Relaxed point defects in NiRuMo2 (Pmmn)

Each is one defect in a periodic cell, named by the atoms that it adds and removes. Nearby atoms may have rearranged, and its site needn't be the most stable one. Unless it was free, the lattice is the bulk crystal's, which may come from another functional.

One Ni vacancy (Mo32Ni15Ru16), relaxed in r2SCAN:
63
Lattice="5.3634 -8.7161 0 -5.3634 -8.7161 0 -5.3634 0 -9.3925" pbc="T T T"
Mo -5.386 -9.816 -8.578
Mo -2.659 -9.816 -8.578
Mo -5.386 -5.437 -8.578
Mo -2.659 -5.437 -8.578
Mo -5.41 -14.192 -8.538
Mo -7.998 -9.777 -8.538
Mo -7.998 -5.476 -8.538
Mo -5.41 -1.061 -8.538
Ru -6.704 -11.985 -7.839
Ni -4.023 -11.976 -7.844
Ru -1.341 -11.985 -7.839
Ru -6.681 -7.627 -7.834
Ni -4.023 -7.627 -7.841
Ru -1.364 -7.627 -7.834
Ni -4.023 -3.278 -7.844
Ru -4.023 -14.151 -6.276
Ru -4.023 -9.801 -6.254
Ru -4.023 -5.452 -6.254
Ru -4.023 -1.102 -6.276
Ni -6.696 -9.812 -6.245
Ni -1.349 -9.812 -6.245
Ni -6.696 -5.441 -6.245
Ni -1.349 -5.441 -6.245
Mo -2.727 -16.343 -5.571
Mo 0.045 -7.627 -5.571
Mo -5.331 -11.986 -5.521
Mo -2.714 -11.986 -5.521
Mo 0.032 -11.984 -5.521
Mo -5.33 -7.627 -5.506
Mo -2.715 -7.627 -5.506
Mo -2.714 -3.267 -5.521
Mo -2.641 -14.175 -3.877
Mo -5.389 -9.813 -3.864
Mo -2.656 -9.813 -3.864
Mo -0.041 -9.794 -3.877
Mo -0.041 -5.459 -3.877
Mo -5.389 -5.44 -3.864
Mo -2.656 -5.44 -3.864
Mo -2.641 -1.078 -3.877
Ni -4.023 -7.627 -3.152
Ni 1.341 -7.627 -3.158
Ru -1.342 -16.343 -3.134
Ni -4.023 -11.983 -3.144
Ru -1.341 -11.985 -3.137
Ni 1.341 -11.986 -3.144
Ru -1.339 -7.627 -3.134
Ru -1.341 -3.269 -3.137
Ru 1.341 -9.813 -1.572
Ru 1.341 -5.441 -1.572
Ni -1.344 -14.16 -1.549
Ru -4.023 -9.787 -1.538
Ni -1.338 -9.809 -1.549
Ru -4.023 -5.466 -1.538
Ni -1.338 -5.444 -1.549
Ni -1.344 -1.093 -1.549
Mo 0 -16.343 -0.845
Mo -2.72 -11.97 -0.817
Mo 0.039 -11.999 -0.817
Mo 2.643 -11.999 -0.817
Mo -2.681 -7.627 -0.845
Mo 0.035 -7.627 -0.831
Mo 2.647 -7.627 -0.831
Mo 0.039 -3.254 -0.817
